Relaxed crystal structures

Na2MgNiF6 (Pc), relaxed in r2SCAN+U:
{"group": "Pc", "cell": {"a": 5.497, "b": 5.424, "c": 7.716, "beta": 88.94}, "sites": [["Na", "2a", 0.554, 0.0027, 0.277], ["Na", "2a", 0.0525, 0.4961, 0.7778], ["Ni", "2a", 0.0058, -0.001, 0.003], ["Mg", "2a", 0.5067, 0.501, 0.5048], ["F", "2a", 0.2949, 0.2115, 0.9515], ["F", "2a", 0.2053, 0.697, 0.0415], ["F", "2a", 0.9912, 0.0961, 0.252], ["F", "2a", 0.7902, 0.7107, 0.4519], ["F", "2a", 0.7022, 0.2029, 0.5428], ["F", "2a", 0.4926, 0.5865, 0.7531]]}

Li3NiF5 (Cm), relaxed in r2SCAN+U:
{"group": "Im", "cell": {"a": 6.405, "b": 3.998, "c": 6.657, "beta": 90.96}, "sites": [["Ni", "2a", 0.005, 0, 0.002], ["Li", "2a", 0.6923, 0.5, 0.8902], ["Li", "2a", 0.899, 0.5, 0.335], ["Li", "2a", 0.0856, 0.5, 0.6987], ["F", "2a", 0.9818, 0.5, 0.9871], ["F", "2a", 0.2961, 0, 0.1059], ["F", "2a", 0.6931, 0, 0.928], ["F", "2a", 0.9129, 0, 0.2851], ["F", "2a", 0.1174, 0, 0.7248]]}

Li3NiF5 (P1), relaxed in r2SCAN+U:
{"group": "P1", "cell": {"a": 5.016, "b": 4.983, "c": 8.186, "alpha": 65.96, "beta": 65.31, "gamma": 79.32}, "sites": [["Ni", "1a", 0, 0, 0], ["Ni", "1a", -0.0157, 0.0186, 0.5049], ["Li", "1a", 0.3883, 0.8153, 0.1993], ["Li", "1a", 0.5815, 0.2318, 0.2962], ["Li", "1a", 0.7754, 0.6175, 0.4089], ["Li", "1a", 0.5592, 0.2511, 0.813], ["Li", "1a", 0.2028, 0.4212, 0.6027], ["Li", "1a", 0.7695, 0.6128, 0.9065], ["F", "1a", 0.9702, 0.991, 0.2646], ["F", "1a", 0.9635, 0.0212, 0.7554], ["F", "1a", 0.4003, 0.8443, 0.9605], ["F", "1a", 0.3803, 0.8263, 0.4363], ["F", "1a", 0.6112, 0.2116, 0.0522], ["F", "1a", 0.6053, 0.2438, 0.5395], ["F", "1a", 0.1711, 0.3927, 0.8461], ["F", "1a", 0.1861, 0.405, 0.3722], ["F", "1a", 0.7728, 0.6256, 0.1537], ["F", "1a", 0.8063, 0.6198, 0.6484]]}

LiNiF3 (R3c), relaxed in r2SCAN:
{"group": "R3c", "cell": {"a": 5.016, "c": 13.746}, "sites": [["Li", "6a", 0, 0, 0.292], ["Ni", "6a", 0, 0, -0.0054], ["F", "18b", 0.0256, 0.352, 0.0692]]}
